Relaxed crystal structures

GaGeS (R-3m), relaxed in r2SCAN+D4:
{"group": "R-3m", "cell": {"a": 3.766, "c": 32.518}, "sites": [["Ga", "6c", 0, 0, 0.245], ["Ge", "6c", 0, 0, 0.3193], ["S", "6c", 0, 0, 0.1181]]}

Ga3GeS3 (R-3m), relaxed in r2SCAN+D4:
{"group": "R-3m", "cell": {"a": 3.664, "c": 79.211}, "sites": [["Ga", "6c", 0, 0, 0.2968], ["Ga", "6c", 0, 0, 0.1027], ["Ga", "6c", 0, 0, 0.1335], ["Ge", "6c", 0, 0, 0.3272], ["S", "6c", 0, 0, 0.0494], ["S", "6c", 0, 0, 0.2436], ["S", "6c", 0, 0, 0.1869]]}

Ga4GeSiS4 (P3m1), relaxed in r2SCAN+D4:
{"group": "P3m1", "cell": {"a": 3.675, "c": 18.575}, "sites": [["S", "1a", 0, 0, 0], ["Ga", "1b", "1/3", "2/3", 0.0546], ["Si", "1b", "1/3", "2/3", 0.1829], ["Ge", "1c", "2/3", "1/3", 0.2313], ["Ga", "1c", "2/3", "1/3", 0.3613], ["S", "1a", 0, 0, 0.4158], ["S", "1c", "2/3", "1/3", 0.5877], ["Ga", "1a", 0, 0, 0.6428], ["Ga", "1a", 0, 0, 0.7741], ["S", "1c", "2/3", "1/3", 0.829]]}

Ga4GeSiS4 (R3m), relaxed in r2SCAN+D4:
{"group": "R3m", "cell": {"a": 3.67, "c": 55.891}, "sites": [["S", "3a", 0, 0, 0.3333], ["Ga", "3a", 0, 0, 0.6849], ["Si", "3a", 0, 0, 0.7277], ["Ge", "3a", 0, 0, 0.4105], ["Ga", "3a", 0, 0, 0.4537], ["S", "3a", 0, 0, 0.1385], ["S", "3a", 0, 0, 0.5291], ["Ga", "3a", 0, 0, 0.2141], ["Ga", "3a", 0, 0, 0.2577], ["S", "3a", 0, 0, 0.6093]]}

Ga4GeSiS4 (R3m), relaxed in r2SCAN:
{"group": "R3m", "cell": {"a": 3.68, "c": 57.48}, "sites": [["S", "3a", 0, 0, 0.6686], ["Ga", "3a", 0, 0, 0.3531], ["Si", "3a", 0, 0, 0.3948], ["Ge", "3a", 0, 0, 0.7439], ["Ga", "3a", 0, 0, 0.7861], ["S", "3a", 0, 0, 0.4705], ["S", "3a", 0, 0, 0.8638], ["Ga", "3a", 0, 0, 0.5484], ["Ga", "3a", 0, 0, 0.5909], ["S", "3a", 0, 0, 0.9421]]}
